Relaxed structures: amorphous Ti34Nb29Ba21Zr16 oxide

A learned potential made each cell by melting and quenching, and DFT then relaxed it at 0 K.

A cell of the glass, with its volume free (Ba7Nb10O66Ti12Zr5), relaxed in r2SCAN+rVV10:
100
Lattice="11.0443 0 0 0 11.0443 0 0 0 11.0443" pbc="T T T"
O 4.396 7.518 0.065
O 1.225 1.459 0.158
O 6.847 4.613 0.217
O 8.33 8.521 0.412
O 10.245 10.995 0.424
O 2.373 6.549 0.823
Ba 0.249 8.297 0.862
O 7.869 2.289 1.035
O 4.446 1.144 1.092
O 2.159 10.164 1.119
O 9.362 4.229 1.272
Ba 0.804 4.646 1.495
O 7.136 10.56 1.473
O 2.869 3.226 1.597
Nb 0.995 0.297 1.854
Ti 6.252 4.916 1.918
O 7.164 6.687 1.919
Nb 3.862 7.284 1.97
Ti 7.18 8.545 2.016
Zr 6.254 1.372 2.077
O 5.392 3.281 2.345
O 5.267 8.665 2.298
O 10.47 1.838 2.561
O 4.68 5.754 2.574
Nb 9.011 2.929 2.698
O 10.427 6.689 2.657
O 0.084 10.085 2.865
O 7.524 4.482 3.13
O 2.195 1.069 3.201
Nb 3.564 2.445 3.178
O 2.694 7.993 3.179
O 8.317 8.482 3.348
Zr 8.678 6.293 3.434
O 7.726 1.827 3.571
O 5.019 1.275 3.752
O 9.861 4.231 3.877
Ba 4.064 10.025 4.384
Ba 9.191 10.893 4.429
O 3.21 3.591 4.506
Ba 0.556 7.993 4.666
O 7.028 6.374 4.887
O 0.949 5.336 5.143
O 6.62 10.22 5.121
Ba 5.959 3.697 5.368
O 9.539 6.443 5.408
Nb 10.245 4.472 5.777
O 0.491 11.017 5.839
O 11.029 2.697 5.876
O 4.054 5.715 5.915
O 3.088 1.352 6.175
Ti 2.378 5.122 6.246
O 8.459 4.395 6.32
O 3.299 8.445 6.267
Ti 7.799 6.363 6.451
O 8.865 9.484 6.532
Nb 1.22 1.385 6.623
Ti 6.96 9.909 6.756
O 6.496 8.021 6.898
O 7.721 0.692 7.269
Zr 4.796 7.014 7.274
O 2.13 3.693 7.384
O 6.31 5.452 7.419
O 1.911 6.533 7.424
O 0.352 8.446 7.362
O 5.205 10.575 7.52
Ti 4.148 0.94 7.696
O 5.46 2.254 7.748
O 10.781 4.972 7.677
Nb 2.268 8.856 7.787
O 2.313 10.682 7.838
O 8.946 7.115 7.916
Ti 9.749 9.266 8.099
O 0.697 1.885 8.44
Ti 0.141 6.685 8.426
Ti 7.067 1.61 8.595
O 3.94 8.218 8.687
Ti 0.985 3.89 8.876
O 10.452 10.728 8.883
O 4.102 5.707 8.967
O 7.495 3.471 9.06
O 8.099 9.366 9.123
Zr 5.924 4.856 9.385
O 3.585 1.119 9.468
O 6.56 6.848 9.615
O 10.293 7.951 9.616
O 1.793 8.205 9.641
O 0.976 5.73 9.729
Nb 8.34 7.265 9.841
O 8.891 1.549 9.874
O 6.603 0.501 9.969
Ti 10.819 1.188 10.009
O 10.551 3.301 10.133
O 2.214 3.663 10.14
Ti 3.012 6.848 10.057
O 8.972 5.549 10.167
O 4.822 3.388 10.355
Nb 8.686 3.528 10.639
Ba 4.543 10.003 10.618
Zr 8.308 10.639 10.765
Nb 3.429 2.379 10.895

A cell of the glass, with its volume free (Ba7Nb10O66Ti11Zr6), relaxed in r2SCAN+rVV10:
100
Lattice="11.2244 0 0 0 11.2244 0 0 0 11.2244" pbc="T T T"
O 9.521 9.077 0.045
O 4.601 4.811 0.099
O 6.527 1.223 0.241
Ti 5.668 2.89 0.167
O 2.971 9.589 0.46
O 1.667 4.214 0.614
O 8.846 6.71 0.623
O 0.634 7.595 0.732
Ba 2.136 0.688 0.849
O 5.819 7.276 0.796
O 4.058 2.541 1.123
O 6.97 3.858 1.105
Ti 0.09 3.46 1.384
Ti 3.322 4.179 1.38
Nb 10.188 7.982 1.397
O 5.296 10.03 1.768
Ba 7.878 11.04 2.152
Ti 5.644 6.62 2.426
O 0.456 1.938 2.521
O 10.486 4.429 2.537
O 4.467 5.236 2.612
O 10.479 9.553 2.632
O 8.882 2.048 2.956
O 2.379 3.92 3.074
O 9.762 7.183 3.222
O 3.02 10.58 3.204
O 7.214 6.181 3.263
O 4.863 7.914 3.419
Ti 4.736 9.894 3.434
O 7.539 9.05 3.658
Nb 10.401 1.653 3.896
Ti 3.589 4.519 4.243
O 2.743 6.449 4.245
O 5.644 0.04 4.291
O 4.857 3.189 4.294
Ba 7.627 3.808 4.321
Nb 8.189 7.512 4.336
Ti 10.568 9.803 4.473
O 9.375 0.022 4.584
O 0.548 0.169 4.577
Ba 0.276 5.518 4.63
Nb 2.3 10.589 4.996
O 10.502 2.911 5.202
Ti 3.943 7.321 5.165
O 3.786 9.265 5.232
O 2.95 1.113 5.331
O 0.969 9.052 5.281
Zr 4.974 1.584 5.501
O 4.835 5.622 5.523
O 6.533 7.558 5.592
O 9.436 8.779 5.592
O 8.829 6.392 5.932
O 2.542 4.316 5.978
O 6.871 1.96 6.111
Ba 7.404 10.435 6.391
O 3.066 7.131 6.84
Ti 6.947 6.361 6.913
O 7.382 4.535 6.983
O 0.17 6.811 6.966
O 2.205 10.528 7.043
O 4.85 0.253 7.137
Ba 1.063 1.876 7.061
O 4.765 3.244 7.157
Nb 3.884 4.915 7.202
Nb 9.804 7.615 7.454
Zr 1.657 8.495 7.466
O 7.744 7.637 7.924
O 10.738 9.241 7.942
Zr 6.784 2.917 7.988
O 5.401 6.006 8.012
O 7.227 0.906 8.479
Nb 3.673 11.014 8.515
O 10.94 3.274 8.62
O 10.463 0.696 8.675
O 3.322 5.17 8.971
O 2.999 9.286 9.033
O 8.375 9.788 9.05
O 2.721 1.155 9.163
O 9.677 6.963 9.217
O 1.25 7.661 9.216
O 5.582 3.069 9.642
O 8.284 3.239 9.629
O 5.76 7.986 9.611
Ti 10.145 10.367 9.579
Ba 0.707 5.363 9.672
Nb 10.027 2.286 9.853
O 5.115 10.753 9.857
Nb 4.884 6.21 9.976
Nb 7.166 0.015 10.103
O 6.998 5.867 10.067
Zr 7.857 7.892 10.121
O 0.581 10.059 10.427
O 8.986 0.488 10.671
O 3.552 7.293 10.702
Ti 1.758 8.668 10.659
O 7.011 9.579 11.149
O 0.015 1.92 11.213
O 10.136 4.058 11.152
Zr 8.253 4.804 11.192
Zr 4.875 9.067 11.182

A cell of the glass, with its volume free (Ba7Nb10O66Ti12Zr5), relaxed in r2SCAN+rVV10:
100
Lattice="11.3064 0 0 0 11.3064 0 0 0 11.3064" pbc="T T T"
O 1.868 6.343 0.448
O 4.346 7.295 0.396
Ti 6.072 0.292 0.514
O 10.253 0.857 0.524
O 8.872 10.037 0.502
O 9.144 3.274 0.596
Ba 6.362 3.839 0.647
O 3.792 4.657 0.69
Zr 1.643 4.23 0.782
Ti 9.683 5.095 0.82
Ba 3.133 9.613 1.007
O 10.304 6.967 1.072
Ba 7.375 7.913 1.068
O 0.528 9.011 1.059
O 4.444 0.546 1.294
Ti 3.622 6.112 1.728
O 7.282 0.514 1.8
O 2.243 2.549 1.884
O 11.296 4.487 2.096
Zr 9.171 11.225 2.206
O 8.469 5.145 2.257
Ti 10.875 8.272 2.43
Nb 3.558 1.637 2.709
O 2.36 5.057 2.713
O 4.99 2.75 2.759
O 5.131 6.137 2.871
O 9.316 9.1 2.859
O 2.55 11.18 2.991
O 9.245 2.28 3.215
O 3.082 7.772 3.152
O 10.933 0.336 3.307
O 5.886 8.977 3.369
O 0.436 6.994 3.527
O 0.584 9.248 3.796
Nb 8.84 4.055 3.853
Nb 0.758 5.037 3.889
Nb 4.882 7.659 4.075
Ti 1.236 10.933 4.178
O 8.628 0.02 4.324
O 10.217 5.205 4.546
O 7.26 4.227 4.605
Ti 9.883 1.21 4.745
O 3.168 1.854 4.698
O 0.973 3.466 4.929
Nb 1.784 7.964 4.873
Ba 4.775 4.127 4.963
O 1.943 5.961 5.149
O 6.091 7.028 5.424
Ba 8.016 9.083 5.379
O 2.131 9.891 5.442
O 0.526 0.895 5.522
O 9.414 2.96 5.577
O 3.679 7.947 5.628
Ti 1.953 2.276 5.991
O 0.827 7.762 6.604
O 9.622 0.793 6.749
O 2.653 3.514 7.053
O 4.941 2.569 7.21
O 4.539 5.419 7.196
Ti 5.584 6.919 7.29
Ti 11.303 0.568 7.419
O 9.294 7.928 7.416
O 11.274 10.081 7.408
Nb 9.322 2.866 7.473
Ba 0.794 5.167 7.508
O 6.21 8.909 7.457
O 2.01 0.915 7.595
O 11.252 2.627 7.604
O 7.521 2.166 7.719
Ba 3.285 9.71 7.746
O 9.335 4.67 7.937
O 7.007 6.137 7.91
Ti 10.929 8.363 7.919
Ti 4.092 4.052 8.38
O 5.538 11.293 8.546
Nb 5.919 1.879 8.603
Zr 8.674 6.437 8.929
O 4.571 7.504 8.877
O 8.253 10.679 8.958
Nb 6.717 9.662 9.118
O 10.818 6.775 9.17
O 5.641 3.807 9.33
O 0.076 0.641 9.392
O 9.35 2.193 9.439
O 3.641 2.286 9.415
O 2.909 5.175 9.371
Nb 2.12 1.263 9.543
O 7.636 8.113 9.746
O 2.12 8.056 9.797
O 10.845 9.138 9.779
Ti 3.427 6.818 10.106
O 2.721 11.011 10.145
Zr 9.82 10.748 10.248
O 6.375 1.585 10.622
O 1.215 2.49 10.825
Nb 10.469 2.496 10.836
O 8.468 5.707 10.833
O 11.115 4.487 10.89
Zr 0.405 7.552 10.897
O 5.96 9.935 10.953

A cell of the glass, with its volume free (Ba7Nb10O66Ti11Zr6), relaxed in r2SCAN+rVV10:
100
Lattice="11.067 0 0 0 11.067 0 0 0 11.067" pbc="T T T"
O 9.695 0.436 0.012
O 2.714 5.422 0.077
O 8.46 6.323 0.13
Ti 8.306 2.397 0.633
O 0.701 10.255 0.554
Ba 10.843 5.493 0.773
Nb 10.078 9.335 0.9
O 9.812 3.103 1.08
O 6.892 3.534 1.098
O 8.221 9.574 1.116
O 5.13 5.416 1.154
O 2.247 7.691 1.406
Ba 6.573 7.668 1.525
Ba 4.731 0.863 1.578
O 7.464 1.069 1.628
Nb 3.308 6.102 1.788
O 3.112 10.031 1.83
Ba 0.504 1.458 2.19
O 10.569 8.134 2.199
O 2.936 2.597 2.274
Nb 6.035 4.347 2.619
O 1.789 5.358 2.672
O 6.189 10.016 2.79
Nb 7.829 10.738 2.79
O 4.259 7.472 2.851
O 9.891 10.505 2.853
Ti 3.026 8.8 3.17
O 4.216 4.856 3.292
O 10.218 5.536 3.297
O 7.322 5.467 3.382
O 5.678 2.78 3.502
Nb 2.924 3.445 3.873
O 1.025 3.287 4.033
O 1.576 7.853 4.008
O 8.116 8.108 4.025
O 1.416 10.55 4.051
Ti 0.736 6.102 4.223
Ti 8.874 6.399 4.229
Zr 10.926 9.187 4.151
O 7.822 0.601 4.434
O 4.088 9.607 4.49
O 9.643 2.327 4.6
O 10.407 7.37 4.933
O 3.19 2.016 5.072
O 2.514 5.303 5.073
Ti 11.013 3.089 5.517
O 9.478 9.937 5.526
Ti 9.309 0.766 5.613
O 0.117 5.191 5.698
Zr 1.996 0.192 5.866
Ba 5.812 1.736 5.943
O 0.189 1.192 6.016
O 8.21 6.184 5.964
Nb 7.745 8.602 5.983
Ti 4.787 9.205 6.109
O 6.556 10.06 6.097
O 5.017 5.043 6.244
O 6.08 7.63 6.214
O 3.468 7.826 6.24
Nb 3.404 6.054 6.533
O 1.096 9.543 6.555
O 3.859 10.779 6.679
O 9.732 3.802 6.767
Ti 6.699 5.521 6.862
O 8.389 1.268 7.095
O 1.085 3.434 7.152
O 7.028 3.807 7.424
O 1.763 5.997 7.541
Nb 10.906 5.163 7.682
O 8.393 8.506 7.681
O 2.402 1.215 7.996
O 10.467 6.981 8.044
Zr 8.749 2.937 8.291
Zr 0.378 8.844 8.274
O 4.889 9.293 8.292
O 10.278 10.487 8.535
Ti 3.956 0.078 8.636
O 5.284 1.179 8.616
O 6.667 6.218 8.552
O 4.062 6.333 8.564
Nb 1.73 2.803 8.843
O 10.6 2.084 8.939
O 9.272 4.917 8.903
O 3.229 3.817 9.008
Ti 5.298 7.787 9.236
Ba 7.582 10.623 9.209
O 1.588 10.146 9.349
O 0.801 4.707 9.398
Ti 2.402 5.972 9.431
Zr 8.563 6.951 9.42
O 1.673 7.632 9.68
Nb 0.093 0.45 9.888
O 7.76 2.3 9.941
Ba 5.592 4.065 9.869
O 6.921 8.242 9.961
O 10.014 8.434 10.283
O 3.921 10.705 10.431
O 1.468 1.765 10.504
O 4.339 7.954 10.737
Zr 2.603 9.216 11.038

A cell of the glass, with its volume free (Ba8Nb10O67Ti12Zr5), relaxed in r2SCAN+rVV10:
102
Lattice="11.2877 0 0 0 11.2877 0 0 0 11.2877" pbc="T T T"
O 2.469 1.576 0.173
O 3.591 5.776 0.247
Nb 1.926 6.692 0.3
Ti 10.488 3.544 0.363
O 2.514 8.398 0.815
Nb 6.559 2.723 0.866
O 8.506 3.86 0.932
Ba 8.844 11.115 1.083
O 10.146 2.029 1.258
O 4.702 2.069 1.264
O 6.034 4.438 1.346
O 9.254 6.769 1.315
O 5.365 9.032 1.32
Ti 7.651 5.567 1.498
O 10.857 9.374 1.547
O 3.457 11.066 1.453
O 10.813 4.41 1.984
Nb 10.722 7.631 2.093
Ti 3.791 9.233 2.066
O 1.103 6.502 2.176
O 7.514 1.92 2.255
Nb 2.922 1.63 2.399
O 6.625 6.784 2.528
O 7.88 9.399 2.606
O 2.556 3.442 2.731
O 1.285 0.87 2.772
Zr 9.239 3.079 2.901
O 4.065 7.659 3.121
O 8.211 4.847 3.168
Nb 6.39 8.562 3.203
Zr 1.016 4.744 3.509
Ba 4.826 5.064 3.549
O 9.771 0.708 3.583
O 5.089 10.06 3.648
O 10.259 7.701 3.821
O 2.605 9.625 3.817
O 11.222 2.855 3.866
O 3.664 1.135 4.084
Ti 0.042 0.957 4.261
O 2.396 6.003 4.424
Ti 2.761 7.782 4.528
Ti 3.799 10.714 4.791
O 10.905 5.212 4.923
O 6.948 8.353 4.925
Ba 9.142 9.809 4.888
O 8.927 3.184 5.062
O 5.891 3.122 5.155
O 0.294 10.679 5.294
Ba 8.432 6.151 5.381
O 1.583 3.711 5.607
O 7.665 0.724 5.679
Ti 11.114 3.493 5.729
O 3.995 8.032 5.766
O 1.425 8.27 5.943
Nb 7.384 2.651 6.026
O 5.857 5.991 6.076
O 10.973 1.647 6.18
O 5.06 10.84 6.297
O 2.676 10.894 6.454
Ba 3.692 2.833 6.932
Nb 0.943 9.799 6.88
Ti 6.701 11.106 6.977
O 7.644 4.186 7.229
Nb 4.769 6.889 7.172
O 8.07 9.841 7.347
Ba 0.749 6.266 7.418
O 10.592 8.792 7.391
O 10.592 3.947 7.529
O 3.376 5.677 7.537
O 6.557 1.717 7.64
O 4.927 8.666 8.052
Zr 3.932 10.393 8.185
Zr 10.823 1.749 8.267
O 1.51 2.443 8.338
O 9.239 6.18 8.332
O 11.018 11.024 8.346
Ti 9.018 4.326 8.442
O 2.035 9.613 8.504
Ti 9.431 9.822 8.539
O 8.909 2.31 8.567
O 6.121 10.978 8.767
O 5.303 6.332 9.078
O 3.812 1.061 9.262
Ti 7.296 1.234 9.366
O 8.653 0.01 9.648
O 3.482 3.782 9.559
Ti 3.769 5.594 9.652
O 2.226 6.669 9.66
O 9.139 8.67 9.905
Nb 1.879 2.865 10.175
O 9.807 4.59 10.182
O 11.278 2.18 10.285
O 7.005 2.832 10.296
Ba 6.306 8.542 10.269
Zr 9.415 6.664 10.371
O 4.039 10.103 10.377
Nb 4.347 0.535 11.019
O 7.563 6.279 10.961
Ba 1.133 10.332 10.953
O 6.275 0.661 11.142
O 1.159 4.325 11.11
O 0.08 7.152 11.092

A cell of the glass, with its volume free (Ba7Nb10O68Ti12Zr6), relaxed in r2SCAN+rVV10:
103
Lattice="11.3469 0 0 0 11.3469 0 0 0 11.3469" pbc="T T T"
O 0.3 2.562 0.091
Ti 7.874 4.465 0.149
Zr 1.742 1.179 0.522
O 8.43 6.37 0.661
O 6.22 3.416 0.753
Ba 5.377 10.172 0.835
O 0.166 11.052 0.988
O 3.459 2.146 1.131
O 9.357 1.378 1.226
Nb 4.179 3.868 1.186
Nb 9.391 10.734 1.207
Nb 10.346 3.131 1.314
O 2.455 4.627 1.421
O 4.974 6.116 1.371
O 9.886 8.761 1.377
Zr 7.261 1.796 1.706
O 0.476 6.899 1.696
O 8.425 3.64 1.8
O 7.774 10.832 2.054
O 2.503 0.021 2.242
O 6.726 8.307 2.173
O 5.463 0.964 2.334
Ti 7.802 6.978 2.346
O 10.975 4.429 2.455
O 0.56 1.811 2.567
Zr 1.468 5.49 2.9
O 4.693 4.023 2.992
Nb 10.936 7.908 2.986
Ti 0.743 11.161 2.978
O 0.873 9.281 3.143
O 6.945 5.725 3.296
O 10.101 11 3.321
Nb 4.005 0.796 3.461
O 3.169 6.468 3.451
O 9.137 7.448 3.586
O 7.828 1.582 3.737
Nb 5.016 5.864 3.689
O 2.803 2.191 4.107
O 4.212 10.433 4.071
O 0.371 6.835 4.282
Ti 9.376 0.844 4.547
Nb 0.944 2.461 4.486
Ba 6.721 9.546 4.498
O 10.309 2.403 4.565
O 1.247 4.282 4.587
O 1.154 0.246 4.691
O 5.097 1.543 4.915
O 5.288 7.388 4.866
Ba 9.521 5.093 5.094
Ba 2.701 8.497 5.146
O 5.01 4.952 5.364
Ti 6.795 1.792 5.52
O 7.939 0.31 5.782
O 7.752 3.324 5.794
O 10.338 0.255 6.195
O 8.459 9.325 6.316
O 1.086 2.18 6.41
O 7.596 6.641 6.448
Ba 3.695 3.084 6.586
Zr 5.563 6.361 6.794
O 3.437 6.714 6.877
O 0.941 9.635 6.867
Nb 0.858 0.214 6.961
O 10.387 7.272 7.104
O 6.331 1.781 7.279
Ti 8.615 7.868 7.278
Ti 8.939 11.033 7.421
O 5.615 8.459 7.49
O 2.875 0.418 7.598
Ti 7.919 3.314 7.675
O 9.333 4.293 7.683
O 6.229 4.429 7.723
Ti 11.313 8.476 8.076
O 8.68 1.441 8.246
O 9.988 9.734 8.27
O 2.054 4.827 8.489
O 7.401 10.58 8.465
O 0.278 0.556 8.586
Nb 2.867 6.418 8.661
O 1.637 7.889 8.701
O 4.846 6.056 8.83
Ba 0 3.233 8.952
O 7.902 8.011 9.034
Ti 6.214 9.166 8.955
Nb 3.52 0.707 9.337
Zr 6.768 1.044 9.297
O 4.874 2.146 9.332
Ti 5.698 4.152 9.491
O 5.168 10.82 9.47
O 7.332 3.184 9.66
O 10.712 7.871 9.947
O 2.304 1.954 9.959
O 6.647 5.48 10.459
O 5.77 8.223 10.537
O 3.239 7.033 10.576
O 4.266 4.55 10.681
Zr 9.013 8.059 10.785
O 2.822 10.99 10.817
O 8.737 10.071 10.922
O 9.607 4.046 11.039
Ti 4.972 6.525 10.959
O 6.907 0.87 11.269
Ba 1.434 8.723 11.335
